Relaxed crystal structures

PrTa2N4 (Cmcm), relaxed in r2SCAN:
{"group": "Cmcm", "cell": {"a": 3.187, "b": 10.29, "c": 10.519}, "sites": [["Pr", "4c", 0, 0.1167, 0.25], ["Ta", "8f", 0, 0.371, 0.0656], ["N", "4a", 0, 0, 0], ["N", "4c", 0, 0.4292, 0.25], ["N", "8f", 0, 0.2641, 0.606]]}
